Relaxed surfaces of MgHfSc6As8O32 (I-42m)

Miller indices refer to the conventional cell with roughly a = 9.5 Å, c = 12.2 Å. A slab's termination, or an adsorbate's site, needn't be the most stable one. Unless it was free, the lattice is the bulk crystal's, which may come from another functional.

A (110) slab (16 As, 2 Hf, 2 Mg, 64 O and 12 Sc atoms), relaxed in r2SCAN with the first 40 atoms held:
96
Lattice="9.0885 0 0 -0.8226 9.0512 0 0 0 27.6162" pbc="T T F"
Hf 0 0 12.126
O 2.18 0.552 12.126
O 7.252 1.081 12.126
As 5.553 1.165 12.126
O 0.352 2.221 12.126
As 2.055 2.251 12.126
O 5.431 2.832 12.126
Sc 7.616 3.428 12.126
Mg 4.133 4.526 12.126
O 6.439 5.154 12.126
As 0.657 5.635 12.126
O 2.329 5.665 12.126
As 6.21 6.8 12.126
O 4.55 6.88 12.126
O 0.42 7.32 12.126
Sc 2.725 7.895 12.126
O 4.795 0.335 13.381
O 2.771 3.034 13.405
O -0.1 4.806 13.381
O 7 7.665 13.363
O 0.297 0.325 14.211
O 7.38 3.079 14.226
O 4.386 4.803 14.227
O 2.398 7.629 14.226
Sc 3.096 3.39 15.438
O 6.845 5.634 15.441
As 5.161 5.651 15.441
O 4.991 7.327 15.441
Sc 4.544 0 15.482
O 6.782 0.588 15.464
As 1.028 1.126 15.522
O 2.712 1.108 15.522
O 4.927 2.281 15.5
As 6.611 2.263 15.482
O 0.858 2.802 15.522
Sc -0.411 4.526 15.482
O 1.826 5.113 15.5
O -0.029 6.807 15.464
As 1.655 6.788 15.482
Sc 7.229 7.915 15.525
O 0.19 0.208 7.544
O 7.433 3.188 7.527
O 4.345 4.758 7.534
O 2.502 7.691 7.527
O 6.746 0.579 8.668
As 1.023 1.12 8.66
O 2.719 1.14 8.653
O 4.919 2.231 8.656
As 6.623 2.282 8.666
O 0.889 2.811 8.653
O 1.777 5.101 8.656
As 5.147 5.636 8.702
O 6.861 5.694 8.691
O -0.034 6.771 8.668
As 1.673 6.802 8.666
O 5.05 7.348 8.691
Sc 8.62 4.463 8.844
Sc 7.272 7.963 8.819
Sc 3.665 8.989 8.844
Sc 3.18 3.482 8.872
O 7.337 3.039 10.035
O 2.363 7.582 10.035
O 0.319 0.35 10.05
O 4.443 4.865 10.051
O 4.789 0.32 10.878
O 2.786 3.051 10.86
O -0.115 4.798 10.878
O 7.008 7.673 10.893
O 0.243 0.266 16.73
O 7.365 3.118 16.728
O 4.416 4.836 16.738
O 2.439 7.617 16.728
O 4.91 0.308 17.565
O 2.844 3.114 17.58
O -0.138 4.917 17.565
O 6.831 7.48 17.564
Hf 4.096 4.485 18.747
Mg 8.106 8.877 18.722
Sc 7.749 3.438 18.763
Sc 2.722 8.029 18.763
O 2.32 0.653 18.933
As 5.619 1.085 18.928
O 7.311 1.19 18.939
As 2.109 2.31 18.937
O 0.44 2.37 18.933
O 5.415 2.793 18.905
O 2.291 5.645 18.905
As 0.572 5.694 18.928
O 0.523 7.388 18.939
O 6.242 5.042 18.981
O 4.457 6.673 18.981
As 6.188 6.776 18.974
O 4.817 0.179 20.073
O 2.965 3.247 20.058
O -0.258 4.814 20.073
O 6.974 7.636 20.128

A (102) slab (32 As, 4 Hf, 4 Mg, 128 O and 24 Sc atoms), relaxed in r2SCAN with the first 80 atoms held:
192
Lattice="9.4909 0 0 0 22.5954 0 0 0 25.667" pbc="T T F"
O 5.62 2.946 11.024
O 1.485 0.128 11.056
O 1.514 5.775 11.107
O 5.646 8.63 11.079
O 1.474 11.452 11.116
O 1.456 17.121 11.075
O 5.621 19.907 11.093
O 5.65 14.297 11.159
Sc 0 4.325 11.546
As 4.745 4.317 11.533
Hf 0 9.974 11.546
As 4.745 9.974 11.546
As 2.402 12.819 11.524
Sc 7.087 12.828 11.535
Sc 0 15.623 11.546
As 2.344 18.476 11.537
Sc 7.149 18.47 11.525
Mg 0 21.272 11.546
As 4.745 21.272 11.546
As 2.344 1.472 11.555
Sc 7.149 1.478 11.568
As 2.402 7.13 11.569
Sc 7.087 7.121 11.558
As 4.745 15.632 11.56
O 5.65 5.652 11.933
O 5.621 0.042 12
O 1.456 2.827 12.017
O 1.474 8.497 11.976
O 5.646 11.318 12.014
O 1.514 14.174 11.986
O 1.485 19.821 12.037
O 5.62 17.002 12.069
O 8.616 11.728 12.649
O 7.977 3.328 12.686
O 8.616 6.136 12.69
O 8.017 8.974 12.716
O 8.035 14.577 12.718
O 8.59 17.412 12.704
O 8.005 20.228 12.667
O 8.586 0.532 12.752
O 3.841 4.132 12.915
O 3.289 12.682 12.949
O 3.231 1.336 12.981
O 3.26 7.032 13
O 3.845 9.847 12.964
O 3.87 15.532 13.018
O 3.271 18.285 12.951
O 3.87 21.124 12.977
O 6.202 1.837 13.65
O 6.231 7.439 13.63
O 0.875 10.257 13.598
O 0.875 4.622 13.667
O 6.259 13.086 13.681
O 0.901 15.942 13.653
O 6.22 18.763 13.691
O 0.904 21.608 13.734
As 0 0.348 14.134
Sc 4.745 0.339 14.121
Sc 2.404 3.186 14.099
As 7.089 3.192 14.112
As 0 5.988 14.121
Mg 4.745 5.988 14.121
Sc 2.404 8.789 14.142
As 7.089 8.784 14.13
As 0 11.628 14.107
Sc 4.745 11.637 14.121
Sc 2.342 14.432 14.132
As 7.147 14.441 14.143
As 0 17.285 14.121
Hf 4.745 17.285 14.121
Sc 2.342 20.139 14.109
As 7.147 20.13 14.098
O 0.904 12.963 14.508
O 0.875 1.718 14.643
O 6.231 4.536 14.611
O 0.875 7.353 14.574
O 6.202 10.139 14.592
O 6.22 15.808 14.551
O 0.901 18.629 14.588
O 6.259 21.485 14.56
O 7.895 0.256 7.439
O 8.076 5.939 7.58
O 8.569 8.822 7.643
O 8.447 3.101 7.721
O 8.106 11.709 7.682
O 8.546 14.608 7.675
O 8.467 20.22 7.801
O 8.298 17.618 7.952
O 1.223 18.206 8.31
O 6.1 15.683 8.384
O 1.03 1.285 8.546
O 6.012 4.164 8.544
O 1.069 12.688 8.531
O 6.047 20.977 8.456
As 7.622 21.694 8.525
O 1.108 7.047 8.608
O 6.058 9.875 8.559
As 7.197 5.398 8.811
As 9.419 13.926 8.849
As 9.467 19.263 8.812
As 9.416 2.549 8.88
As 9.453 8.281 8.866
As 7.167 11.149 8.865
As 7.221 16.799 8.91
Hf 5.062 2.513 9.181
Sc 2.117 5.464 9.229
Sc 5.05 8.33 9.2
Sc 2.146 11.222 9.208
Mg 5.294 14.113 9.225
Sc 2.176 16.727 9.229
Sc 4.957 19.598 9.219
O 1.109 20.625 9.172
Sc 2.022 22.298 9.2
O 0.993 3.895 9.387
O 6.169 6.747 9.378
O 0.952 9.637 9.511
O 6.197 12.429 9.527
O 0.984 15.223 9.468
O 6.183 18.094 9.52
O 6.266 1.204 9.573
O 3.322 1.595 10.13
O 3.804 4.387 10.102
O 3.801 10.047 10.125
O 3.309 12.852 10.105
O 3.858 15.749 10.126
O 3.289 18.53 10.129
O 3.817 21.352 10.116
O 8.121 21.888 10.145
O 3.345 7.221 10.152
O 7.962 5.255 10.368
O 8.688 8.135 10.442
O 7.982 10.87 10.407
O 8.682 13.714 10.402
O 8.795 19.127 10.363
O 8.733 2.411 10.469
O 7.896 16.48 10.46
O 3.987 2.253 15.198
O 3.151 10.78 15.207
O 3.943 19.125 15.225
O 4.049 8.133 15.304
O 3.936 13.546 15.265
O 3.237 16.39 15.26
O 3.217 22.005 15.3
O 8.067 3.07 15.537
O 3.375 5.372 15.522
O 8.034 8.73 15.538
O 8.603 11.51 15.541
O 8.546 17.212 15.542
O 8.09 20.039 15.515
O 8.549 0.278 15.565
O 8.562 5.908 15.551
O 8.055 14.408 15.562
O 1.52 3.46 16.094
O 1.438 9.166 16.147
O 1.452 14.831 16.14
O 5.729 12.036 16.199
O 5.697 17.623 16.156
O 5.739 0.77 16.28
O 1.424 20.512 16.289
Sc 0.212 7.661 16.448
Sc 6.922 10.533 16.438
Mg 0.549 13.147 16.442
Sc 6.862 21.796 16.438
Hf 0.317 2.151 16.486
Sc 6.767 4.962 16.467
O 5.855 6.635 16.495
Sc 6.891 16.037 16.459
Sc 0.305 18.93 16.467
As 4.671 2.115 16.787
As 2.476 10.461 16.758
As 4.673 13.334 16.818
As 2.422 16.111 16.802
As 4.708 18.979 16.801
As 4.722 7.997 16.855
As 2.451 21.862 16.856
O 1.267 0.501 17.123
O 5.776 3.379 17.121
As 2.877 5.566 17.142
O 5.814 14.572 17.136
O 1.313 17.385 17.108
O 5.853 20.213 17.059
O 1.302 6.282 17.211
O 1.355 11.577 17.283
O 5.969 9.054 17.357
O 3.552 9.642 17.716
O 3.702 1.563 17.946
O 3.721 7.039 17.866
O 3.8 12.652 17.992
O 3.361 15.55 17.985
O 3.823 18.437 18.024
O 3.33 21.321 18.087
O 3.149 4.409 18.228

A (310) slab (32 As, 4 Hf, 4 Mg, 128 O and 24 Sc atoms), relaxed in r2SCAN with the first 88 atoms held:
192
Lattice="12.2576 0 0 -6.1288 15.0064 0 0 0 29.2855" pbc="T T F"
O 1.122 3.924 12.031
O 7.251 3.956 12.015
O 3.481 11.407 12.041
O -2.648 11.48 12.005
O 2.648 6.362 12.17
O 8.776 6.399 12.243
O -4.252 13.9 12.199
O 2.02 13.862 12.217
O -1.122 5.633 12.6
O 5.007 5.617 12.568
O -0.375 13.127 12.585
O 5.689 13.141 12.578
O 4.109 0.572 12.789
O 10.38 0.553 12.752
O 0.44 8.071 12.782
O 6.504 8.064 12.768
As 0 4.502 13.146
Sc 3.064 4.502 13.146
As 6.129 4.502 13.146
Sc 9.193 4.502 13.146
As -1.524 12.042 13.128
Sc 1.538 12.044 13.126
Sc -4.591 11.966 13.166
As 4.604 11.968 13.164
O 0.44 0.932 13.51
O 6.504 0.939 13.524
O 4.109 8.432 13.503
O -1.877 8.45 13.54
O -1.122 3.371 13.692
O 5.007 3.387 13.724
O -0.44 10.869 13.714
O 5.754 10.883 13.707
O 8.776 2.605 14.049
O 2.648 2.642 14.122
O -4.109 10.148 14.075
O 1.877 10.111 14.093
O 7.251 5.047 14.277
O 1.122 5.08 14.261
O 3.481 12.53 14.287
O -2.648 12.603 14.251
Sc 4.591 1.481 14.607
As 7.653 1.482 14.61
As -3.048 9.004 14.647
Hf 0 9.004 14.647
As 3.048 9.004 14.647
Mg 6.129 9.004 14.647
As 1.524 1.519 14.683
Sc 10.719 1.52 14.686
O 9.61 5.405 15.043
O 3.481 5.478 15.006
O 1.122 12.928 15.032
O -5.007 12.96 15.016
O 2.648 0.396 15.245
O 8.776 0.359 15.171
O 1.877 7.897 15.2
O 8.148 7.86 15.219
O -0.44 7.139 15.579
O 5.754 7.125 15.586
O -1.122 14.637 15.602
O 5.007 14.621 15.569
O 0.375 2.062 15.769
O 6.569 2.069 15.783
O -1.877 9.557 15.753
O 4.109 9.576 15.791
As 4.604 6.039 16.129
Sc 7.667 6.042 16.128
Sc -3.064 13.506 16.147
As 0 13.506 16.147
Sc 3.064 13.506 16.147
As 6.129 13.506 16.147
As -1.524 5.966 16.166
Sc 1.538 5.963 16.167
O 4.252 2.448 16.541
O 10.238 2.429 16.504
O 0.44 9.936 16.512
O 6.504 9.943 16.526
O -0.375 4.88 16.708
O 5.689 4.866 16.715
O -1.122 12.374 16.693
O 5.007 12.39 16.725
O -3.481 11.609 17.05
O 2.02 4.145 17.076
O 8.006 4.108 17.094
O 2.648 11.646 17.123
O -2.648 6.527 17.288
O 3.481 6.601 17.252
O -5.007 14.051 17.279
O 1.122 14.084 17.263
O 4.556 5.614 7.526
O -1.722 5.624 7.647
O 7.785 6.77 7.851
O 1.937 6.911 7.934
As 3.182 5.98 8.506
As 9.184 6 8.53
Mg 0.212 5.826 8.729
Hf 6.185 5.848 8.823
O 9.586 2.447 8.998
O 7.444 10.104 9.043
O 1.32 10.172 9.013
O 3.439 2.263 9.098
O 2.224 4.714 9.131
O 8.083 4.757 9.138
O -1.308 11.425 9.429
O 4.814 11.414 9.428
O -0.234 3.982 9.488
O 5.768 3.964 9.51
O 4.276 6.581 9.737
O -2.405 6.818 9.835
As 10.772 2.966 10.034
As 0.008 10.542 10.017
As 6.132 10.536 10.025
As 4.626 2.808 10.12
Sc 1.698 3.026 10.211
Sc 3.053 10.452 10.249
Sc 7.836 2.949 10.252
Sc -3.061 10.48 10.255
O 0.37 6.861 10.516
O 6.622 6.917 10.518
O -1.92 14.365 10.522
O -0.372 1.807 10.639
O 5.854 1.778 10.637
O -1.024 9.306 10.649
O 5.098 9.292 10.639
O 4.392 14.402 10.573
O 1.851 0.998 11.007
O 8.212 1.069 10.984
O 2.634 8.588 11.035
O 7.168 11.238 11.216
O 3.584 3.464 11.321
O 9.728 3.59 11.253
O -3.498 8.746 11.267
O 1.06 11.154 11.251
Sc -1.557 7.49 11.558
As 1.505 7.461 11.605
As -3.031 14.942 11.577
As 3.142 14.934 11.58
Hf 12.231 0.03 11.734
Sc 4.603 7.534 11.664
As 7.674 7.539 11.708
Mg 5.949 0.031 11.775
As 3.072 2.997 17.635
As 9.191 3.022 17.642
Sc -1.501 10.482 17.587
Sc 4.681 10.465 17.56
Mg 0.002 3.008 17.697
Hf 6.128 3.006 17.669
As 7.597 10.547 17.685
As 1.493 10.567 17.729
O 1.028 6.989 18.001
O 7.155 6.971 18.011
O 3.533 14.362 18.048
O -2.558 14.304 18.054
O 2.006 1.845 18.188
O 8.026 1.895 18.195
O -3.454 9.467 18.247
O 2.649 9.477 18.314
O 5.609 1.227 18.637
O -0.478 1.213 18.663
O 4.225 3.603 18.743
O -1.19 8.684 18.675
O 4.923 8.686 18.704
O 0.273 11.098 18.729
O 10.245 3.646 18.766
O 6.45 11.101 18.756
Sc 7.707 0.023 19.045
Sc 1.489 0.056 19.04
Sc 2.931 7.506 19.071
Sc 9.054 7.504 19.069
As -0.006 7.596 19.231
As 6.124 7.606 19.23
As -1.545 14.966 19.274
As 4.607 15 19.262
O 0.453 3.899 19.541
O 6.622 3.887 19.506
O -1.198 6.51 19.813
O 4.948 6.499 19.807
O -0.2 14.12 19.854
O 5.891 14.071 19.856
O 2.571 5.738 20.144
O 8.662 5.764 20.168
O 7.317 8.161 20.24
O 3.289 0.352 20.278
O 9.411 0.374 20.259
O 1.182 8.126 20.26
Sc -1.515 4.599 20.516
Sc 4.535 4.62 20.542
As 1.494 4.511 20.756
As 7.647 4.517 20.778
O 2.821 3.613 21.321
O 8.946 3.608 21.345
O 6.305 4.852 21.749
O 0.208 4.91 21.781

A (100) slab (24 As, 3 Hf, 3 Mg, 96 O and 18 Sc atoms), relaxed in r2SCAN with the first 72 atoms held:
144
Lattice="9.4909 0 0 0 12.2576 0 0 0 31.0416" pbc="T T F"
O 5.65 4.109 12.245
O 8.616 5.007 12.249
O 0.875 7.251 12.249
O 3.841 8.148 12.245
O 0.901 1.122 12.275
O 3.87 1.877 12.275
O 5.62 10.38 12.275
O 8.59 11.136 12.275
As 0 0 13.15
Hf 4.745 0 13.15
As 4.745 3.048 13.15
Sc 0 3.064 13.15
As 0 6.129 13.15
Mg 4.745 6.129 13.15
Sc 0 9.193 13.15
As 4.745 9.209 13.15
O 8.59 1.122 14.025
O 5.62 1.877 14.025
O 3.87 10.38 14.025
O 0.901 11.136 14.025
O 3.841 4.109 14.054
O 0.875 5.007 14.051
O 8.616 7.251 14.051
O 5.65 8.148 14.054
O 3.271 0.44 14.624
O 7.977 3.481 14.606
O 6.231 5.754 14.635
O 3.26 6.504 14.635
O 1.514 8.776 14.606
O 6.22 11.817 14.624
O 1.456 2.648 14.664
O 8.035 9.61 14.664
Sc 2.404 4.591 15.492
As 7.089 4.604 15.494
As 2.402 7.653 15.494
Sc 7.087 7.667 15.492
As 2.344 1.524 15.552
Sc 7.149 1.538 15.554
Sc 2.342 10.719 15.554
As 7.147 10.733 15.552
O 1.485 0.375 16.41
O 3.231 2.648 16.439
O 6.202 3.481 16.381
O 8.017 5.689 16.421
O 1.474 6.569 16.421
O 3.289 8.776 16.381
O 6.259 9.61 16.439
O 8.005 11.882 16.41
O 5.621 1.122 16.995
O 8.586 2.02 16.991
O 0.875 4.252 17.02
O 3.845 5.007 17.02
O 5.646 7.251 17.02
O 8.616 8.006 17.02
O 0.904 10.238 16.991
O 3.87 11.136 16.995
Mg 0 0 17.895
As 4.745 0 17.895
As 0 3.081 17.895
Sc 4.745 3.064 17.895
Hf 0 6.129 17.895
As 4.745 6.129 17.895
As 0 9.177 17.895
Sc 4.745 9.193 17.895
O 3.87 1.122 18.796
O 0.904 2.02 18.8
O 8.616 4.252 18.77
O 5.646 5.007 18.771
O 3.845 7.251 18.771
O 0.875 8.006 18.77
O 8.586 10.238 18.8
O 5.621 11.136 18.796
O 0.618 4.502 7.429
O 8.872 7.756 7.429
O 8.859 1.818 7.46
O 0.632 10.44 7.46
As 0.002 3.119 8.266
As 9.489 9.138 8.266
Mg 0 0 8.524
Hf 0 6.129 8.6
O 8.508 4.229 9.217
O 0.983 8.028 9.217
O 1.032 2.29 9.322
O 8.459 9.967 9.322
O 7.917 0.263 9.823
O 1.574 11.995 9.823
O 6.287 2.688 9.862
O 1.564 5.725 9.851
O 7.927 6.533 9.851
O 3.204 9.57 9.862
O 3.38 3.447 10.015
O 6.111 8.811 10.015
As 7.107 1.494 10.677
As 2.384 10.763 10.677
Sc 2.279 1.696 10.804
As 2.499 4.613 10.796
As 6.992 7.645 10.796
Sc 7.212 10.562 10.804
Sc 7.15 4.444 10.859
Sc 2.341 7.813 10.859
O 6.178 0.399 11.608
O 8.073 2.551 11.633
O 3.316 5.845 11.593
O 6.175 6.413 11.593
O 1.418 9.707 11.633
O 3.313 11.858 11.608
O 1.527 3.579 11.754
O 7.964 8.679 11.754
O 8.039 0.492 19.352
O 6.206 2.719 19.443
O 1.455 5.627 19.357
O 8.036 6.63 19.357
O 3.285 9.539 19.443
O 1.452 11.765 19.352
O 3.336 3.445 19.467
O 6.155 8.812 19.467
Sc 2.28 1.365 20.202
Sc 7.169 4.697 20.238
Sc 2.322 7.561 20.238
Sc 7.211 10.893 20.202
As 7.079 1.531 20.296
As 2.447 4.589 20.327
As 7.044 7.668 20.327
As 2.412 10.726 20.296
O 6.234 0.369 21.13
O 3.262 5.803 21.114
O 6.229 6.455 21.114
O 3.257 11.888 21.13
O 7.926 2.736 21.191
O 1.586 3.428 21.228
O 7.905 8.829 21.228
O 1.565 9.522 21.191
O 0.958 1.053 21.794
O 8.531 5.091 21.779
O 0.96 7.167 21.779
O 8.533 11.204 21.794
Sc 0 3.061 22.502
Sc 0 9.197 22.502
As 0 0 22.781
As 0 6.129 22.78
O 8.812 1.314 23.601
O 0.659 4.811 23.608
O 8.832 7.447 23.608
O 0.678 10.943 23.601
